Relaxed structures: Fm-3m RbCl(100) on Pnma SrZnO2(101)

4 cells of RbCl(100) on 2 of SrZnO2(101), with [001] along [010]; the film is strained by +1.7% and −3.0% in the plane and +0.4% along its normal. The learned potential PET-MAD placed the film on the substrate, for up to three pairs of terminations. DFT then relaxed up to 6 Å on each side of the interface, with the rest of the substrate held and the rest of the film rigid, and the same atoms of each slab alone.

The interface (24 Cl, 64 O, 24 Rb, 32 Sr and 32 Zn atoms), relaxed in r2SCAN+rVV10:
176
Lattice="6.6658 0 0 0 12.7135 0 0 0 51.2" pbc="T T F"
Zn 2.499 7.335 6.646
Zn 5.832 7.335 6.646
O 0.833 8.261 7.029
O 4.165 8.261 7.029
Sr 2.501 0.733 7.183
Sr 5.834 0.733 7.183
O 2.498 5.578 7.208
O 5.83 5.578 7.208
O 0.834 2.609 7.525
O 4.167 2.609 7.525
O 0.833 11.755 7.548
O 4.166 11.755 7.548
Zn 2.501 3.741 7.619
Zn 5.833 3.741 7.619
Sr 2.499 9.907 8.177
Sr 5.832 9.907 8.177
Sr 0.833 6.048 8.993
Sr 4.165 6.048 8.993
Zn 0.834 12.215 9.507
Zn 4.167 12.215 9.507
O 2.5 0.562 9.703
O 5.833 0.562 9.703
O 2.498 4.25 9.679
O 5.83 4.25 9.679
O 2.5 7.744 10.03
O 5.833 7.744 10.03
O 0.832 10.414 10.166
O 4.165 10.414 10.166
Sr 0.833 2.432 10.266
Sr 4.165 2.432 10.266
Zn 0.834 8.497 10.753
Zn 4.167 8.497 10.753
Zn 2.5 4.743 11.551
Zn 5.833 4.743 11.551
Sr 2.5 10.814 12.077
Sr 5.833 10.814 12.077
O 2.5 2.812 12.159
O 5.833 2.812 12.159
O 0.833 5.503 12.299
O 4.166 5.503 12.299
O 0.833 8.905 12.675
O 4.166 8.905 12.675
O 0.833 12.672 12.715
O 4.166 12.672 12.715
Zn 2.5 1.01 12.893
Zn 5.833 1.01 12.893
Sr 2.5 7.107 13.433
Sr 5.833 7.107 13.433
Sr 0.833 3.444 14.057
Sr 4.166 3.444 14.057
Zn 0.833 9.541 14.597
Zn 4.166 9.541 14.597
O 2.5 1.647 14.815
O 5.833 1.647 14.815
O 2.5 10.593 14.775
O 5.833 10.593 14.775
O 2.5 5.049 15.191
O 5.833 5.049 15.191
O 0.833 7.739 15.331
O 4.166 7.739 15.331
Sr 0.833 12.451 15.413
Sr 4.166 12.451 15.413
Zn 0.833 5.808 15.94
Zn 4.166 5.808 15.94
Zn 2.5 2.105 16.706
Zn 5.833 2.105 16.706
Sr 2.5 8.176 17.233
Sr 5.833 8.176 17.233
O 2.5 0.174 17.314
O 5.833 0.174 17.314
O 0.833 2.865 17.454
O 4.166 2.865 17.454
O 0.833 6.267 17.83
O 4.166 6.267 17.83
O 0.833 10.034 17.87
O 4.166 10.034 17.87
Zn 2.5 11.086 18.049
Zn 5.833 11.086 18.049
Sr 2.5 4.469 18.588
Sr 5.833 4.469 18.588
Sr 0.833 0.806 19.213
Sr 4.166 0.806 19.213
Zn 0.833 6.903 19.752
Zn 4.166 6.903 19.752
O 2.5 7.955 19.931
O 5.833 7.955 19.931
O 2.5 11.722 19.971
O 5.833 11.722 19.971
O 2.5 2.411 20.347
O 5.833 2.411 20.347
O 0.833 5.101 20.487
O 4.166 5.101 20.487
Sr 0.833 9.813 20.569
Sr 4.166 9.813 20.569
Zn 0.833 3.171 21.081
Zn 4.168 3.169 21.095
Zn 2.501 12.169 21.868
Zn 5.824 12.182 21.86
Sr 2.507 5.54 22.356
Sr 5.835 5.531 22.368
O 2.499 10.234 22.502
O 5.827 10.254 22.461
O 0.827 0.211 22.602
O 4.164 0.204 22.626
O 0.818 3.646 22.957
O 4.188 3.627 22.99
O 0.843 7.39 23
O 4.176 7.397 22.992
Zn 2.507 8.442 23.238
Zn 5.846 8.461 23.19
Sr 2.495 1.831 23.716
Sr 5.835 1.855 23.735
Sr 0.832 10.849 24.356
Sr 4.162 10.799 24.386
Zn 4.141 4.194 24.931
Zn 0.884 4.264 24.869
O 2.529 5.36 24.933
O 5.848 9.006 25.111
O 5.842 5.311 25.152
O 2.525 8.959 25.236
O 2.4 12.523 25.446
Sr 4.214 7.199 25.547
O 4.193 2.388 25.644
O 0.899 2.496 25.564
Sr 0.845 7.247 25.573
O 5.814 12.42 25.567
Zn 4.116 0.533 26.14
Zn 0.764 0.712 26.151
Rb 6.07 4.358 27.851
Rb 2.768 2.743 27.994
Rb 6.35 10.928 28.002
Cl 2.682 5.947 28.082
Cl 6.004 7.751 28.195
Rb 2.881 9.078 28.279
Cl 3.521 12.223 28.355
Cl 0.09 1.249 28.45
Cl 6.186 4.991 31.299
Rb 2.853 5.321 31.337
Cl 2.915 2.173 31.429
Rb 6.206 8.164 31.422
Cl 2.873 8.515 31.44
Cl 6.295 11.32 31.392
Rb 6.227 1.825 31.474
Rb 2.939 11.721 31.455
Rb 2.893 1.985 34.686
Cl 6.225 1.985 34.686
Cl 2.893 5.163 34.686
Rb 6.225 5.163 34.686
Rb 2.893 8.341 34.686
Cl 6.225 8.341 34.686
Cl 2.893 11.52 34.686
Rb 6.225 11.52 34.686
Cl 2.893 1.985 37.976
Rb 6.225 1.985 37.976
Rb 2.893 5.163 37.976
Cl 6.225 5.163 37.976
Cl 2.893 8.341 37.976
Rb 6.225 8.341 37.976
Rb 2.893 11.52 37.976
Cl 6.225 11.52 37.976
Rb 2.903 1.992 41.266
Cl 6.229 1.994 41.278
Cl 2.896 5.172 41.278
Rb 6.236 5.17 41.266
Rb 2.903 8.349 41.266
Cl 6.229 8.35 41.278
Cl 2.896 11.529 41.278
Rb 6.236 11.527 41.266
Cl 2.893 1.991 44.533
Rb 6.227 1.99 44.531
Rb 2.894 5.168 44.531
Cl 6.225 5.169 44.533
Cl 2.893 8.348 44.533
Rb 6.227 8.346 44.531
Rb 2.894 11.525 44.531
Cl 6.225 11.526 44.533

The strained slab of Fm-3m RbCl(100) alone (24 Cl and 24 Rb atoms), relaxed in r2SCAN+rVV10:
48
Lattice="6.6658 0 0 0 12.7135 0 0 0 30.24" pbc="T T F"
Rb 2.896 1.988 6.916
Cl 6.227 1.984 6.919
Cl 2.885 5.164 6.924
Rb 6.218 5.163 6.934
Rb 2.898 8.342 6.938
Cl 6.227 8.341 6.932
Cl 2.887 11.522 6.926
Rb 6.22 11.517 6.943
Cl 2.901 1.988 10.178
Rb 6.236 1.984 10.183
Rb 2.899 5.166 10.191
Cl 6.227 5.163 10.183
Cl 2.894 8.344 10.184
Rb 6.229 8.34 10.187
Rb 2.896 11.525 10.189
Cl 6.227 11.519 10.181
Rb 2.886 1.98 13.477
Cl 6.219 1.98 13.477
Cl 2.886 5.159 13.477
Rb 6.219 5.159 13.477
Rb 2.886 8.337 13.477
Cl 6.219 8.337 13.477
Cl 2.886 11.515 13.477
Rb 6.219 11.515 13.477
Cl 2.886 1.98 16.767
Rb 6.219 1.98 16.767
Rb 2.886 5.159 16.767
Cl 6.219 5.159 16.767
Cl 2.886 8.337 16.767
Rb 6.219 8.337 16.767
Rb 2.886 11.515 16.767
Cl 6.219 11.515 16.767
Rb 2.897 1.987 20.057
Cl 6.223 1.989 20.069
Cl 2.89 5.167 20.069
Rb 6.23 5.166 20.057
Rb 2.897 8.344 20.057
Cl 6.223 8.345 20.069
Cl 2.89 11.524 20.069
Rb 6.23 11.523 20.057
Cl 2.886 1.986 23.324
Rb 6.221 1.985 23.322
Rb 2.888 5.163 23.322
Cl 6.219 5.165 23.324
Cl 2.886 8.343 23.324
Rb 6.221 8.342 23.322
Rb 2.888 11.52 23.322
Cl 6.219 11.521 23.324

The interface (24 Cl, 64 O, 24 Rb, 32 Sr and 32 Zn atoms), relaxed in r2SCAN+rVV10:
176
Lattice="6.6658 0 0 0 12.7135 0 0 0 51.2" pbc="T T F"
Sr 0.834 8.679 6.702
Sr 4.166 8.679 6.702
Zn 0.835 2.182 6.851
Zn 4.168 2.182 6.851
O 2.501 3.225 6.875
O 5.834 3.225 6.875
O 2.498 6.949 6.911
O 5.832 6.949 6.911
O 2.498 10.3 7.435
O 5.831 10.3 7.435
Sr 0.833 5.063 7.452
Sr 4.166 5.063 7.452
O 0.831 0.495 7.558
O 4.163 0.495 7.558
Zn 0.832 11.342 7.852
Zn 4.165 11.342 7.852
Zn 2.499 7.295 8.854
Zn 5.832 7.295 8.854
Sr 2.498 0.746 9.345
Sr 5.831 0.746 9.345
O 2.497 5.438 9.398
O 5.83 5.438 9.398
O 0.833 8.13 9.437
O 4.166 8.13 9.437
O 0.832 11.559 9.888
O 4.165 11.559 9.888
O 0.834 2.646 9.973
O 4.167 2.646 9.973
Zn 2.501 3.643 10.109
Zn 5.834 3.643 10.109
Sr 2.499 9.82 10.56
Sr 5.832 9.82 10.56
Sr 0.833 6.057 11.314
Sr 4.166 6.057 11.314
Zn 0.833 12.179 11.812
Zn 4.166 12.179 11.812
O 2.5 0.517 11.99
O 5.833 0.517 11.99
O 2.5 4.284 12.03
O 5.833 4.284 12.03
O 2.5 7.686 12.406
O 5.833 7.686 12.406
O 0.833 10.377 12.546
O 4.166 10.377 12.546
Sr 0.833 2.375 12.628
Sr 4.166 2.375 12.628
Zn 0.833 8.446 13.155
Zn 4.166 8.446 13.155
Zn 2.5 4.743 13.921
Zn 5.833 4.743 13.921
Sr 2.5 10.814 14.448
Sr 5.833 10.814 14.448
O 2.5 2.812 14.53
O 5.833 2.812 14.53
O 0.833 5.503 14.669
O 4.166 5.503 14.669
O 0.833 8.905 15.045
O 4.166 8.905 15.045
O 0.833 12.672 15.085
O 4.166 12.672 15.085
Zn 2.5 1.01 15.264
Zn 5.833 1.01 15.264
Sr 2.5 7.107 15.803
Sr 5.833 7.107 15.803
Sr 0.833 3.444 16.428
Sr 4.166 3.444 16.428
Zn 0.833 9.541 16.967
Zn 4.166 9.541 16.967
O 2.5 10.593 17.146
O 5.833 10.593 17.146
O 2.5 1.647 17.186
O 5.833 1.647 17.186
O 2.5 5.049 17.561
O 5.833 5.049 17.561
O 0.833 7.739 17.702
O 4.166 7.739 17.702
Sr 0.833 12.451 17.784
Sr 4.166 12.451 17.784
Zn 0.833 5.808 18.31
Zn 4.166 5.808 18.31
Zn 2.5 2.105 19.076
Zn 5.833 2.105 19.076
Sr 2.5 8.176 19.603
Sr 5.833 8.176 19.603
O 2.5 0.174 19.685
O 5.833 0.174 19.685
O 0.833 2.865 19.825
O 4.166 2.865 19.825
O 0.833 6.267 20.201
O 4.166 6.267 20.201
O 0.833 10.034 20.241
O 4.166 10.034 20.241
Zn 2.5 11.086 20.419
Zn 5.833 11.086 20.419
Sr 2.502 4.473 20.904
Sr 5.833 4.472 20.915
Sr 0.834 0.766 21.63
Sr 4.173 0.747 21.689
Zn 0.823 6.916 22.118
Zn 4.173 6.902 22.13
O 2.499 7.922 22.25
O 2.491 11.691 22.325
O 5.849 11.674 22.336
O 5.831 7.938 22.41
O 5.846 2.419 22.731
O 2.499 2.438 22.77
O 0.82 5.112 22.789
O 4.192 5.088 22.823
Sr 0.856 9.848 22.886
Sr 4.136 9.807 22.923
Zn 4.192 3.207 23.409
Zn 0.818 3.254 23.374
Zn 2.545 12.001 24.285
Zn 5.813 11.955 24.321
O 4.184 0.348 24.562
Sr 2.502 5.536 24.567
O 0.846 0.22 24.827
O 2.476 10.142 24.778
O 5.858 10.096 24.799
Sr 5.788 5.404 24.883
Zn 5.85 8.246 24.926
O 0.823 7.256 25.225
O 4.109 7.402 25.157
O 0.844 3.657 25.29
O 4.185 3.571 25.369
Zn 2.416 8.412 25.473
Sr 5.879 1.818 25.65
Sr 2.501 1.901 25.564
Rb 1.296 11.56 27.295
Rb 5.012 9.234 27.762
Cl 4.634 12.68 27.841
Rb 1.547 5.567 27.974
Cl 5.071 5.948 28.085
Cl 1.9 8.657 28.061
Cl 1.135 2.184 28.216
Rb 4.414 3.007 28.564
Cl 1.703 5.613 31.243
Cl 5.036 8.997 31.232
Rb 4.907 12.149 31.213
Rb 1.699 8.858 31.308
Cl 1.576 12.006 31.266
Rb 1.497 2.43 31.446
Rb 5.027 5.856 31.367
Cl 4.864 2.632 31.533
Cl 1.633 2.547 34.626
Rb 4.966 2.547 34.626
Rb 1.633 5.725 34.626
Cl 4.966 5.725 34.626
Cl 1.633 8.904 34.626
Rb 4.966 8.904 34.626
Rb 1.633 12.082 34.626
Cl 4.966 12.082 34.626
Rb 1.633 2.547 37.916
Cl 4.966 2.547 37.916
Cl 1.633 5.725 37.916
Rb 4.966 5.725 37.916
Rb 1.633 8.904 37.916
Cl 4.966 8.904 37.916
Cl 1.633 12.082 37.916
Rb 4.966 12.082 37.916
Cl 1.637 2.556 41.218
Rb 4.977 2.554 41.206
Rb 1.644 5.732 41.206
Cl 4.97 5.734 41.218
Cl 1.637 8.912 41.218
Rb 4.977 8.911 41.206
Rb 1.644 12.089 41.206
Cl 4.97 12.091 41.218
Rb 1.635 2.552 44.471
Cl 4.966 2.553 44.473
Cl 1.633 5.731 44.473
Rb 4.968 5.73 44.471
Rb 1.635 8.908 44.471
Cl 4.966 8.91 44.473
Cl 1.633 12.088 44.473
Rb 4.968 12.087 44.471
